Relaxed point defects in LuOsB4 (Cmmm)

Each is one defect in a periodic cell, named by the atoms that it adds and removes. Nearby atoms may have rearranged, and its site needn't be the most stable one. Unless it was free, the lattice is the bulk crystal's, which may come from another functional.

One interstitial H atom (B16HLu4Os4), relaxed in r2SCAN with the lattice free:
25
Lattice="-3.6429 -4.6641 -3.5309 -3.6429 4.6641 -3.5309 3.6434 4.6641 -3.5314" pbc="T T T"
B -2.759 4.661 -8.763
Lu -0.038 1.954 -7.067
Lu -3.64 2.795 -7.067
Os -1.355 4.661 -7.067
Lu -0.038 7.369 -7.067
B -2.76 4.661 -5.372
B -5.248 -1.492 -5.296
B -2.031 -1.487 -5.308
B -3.637 -0.863 -5.32
B -0.881 -0.003 -5.282
B -3.637 0.857 -5.32
B -5.248 1.486 -5.296
B -2.031 1.481 -5.308
B -1.604 3.172 -5.308
B 1.612 3.177 -5.296
B 0.006 3.802 -5.283
B 0.006 5.521 -5.283
B 1.612 6.146 -5.296
B -1.604 6.15 -5.308
Os -2.268 -0.003 -3.536
Lu 0.003 1.864 -3.536
H -3.005 4.661 -3.54
Os -1.41 4.661 -3.536
Os 1.371 4.661 -3.536
B -0.881 -0.003 -1.79
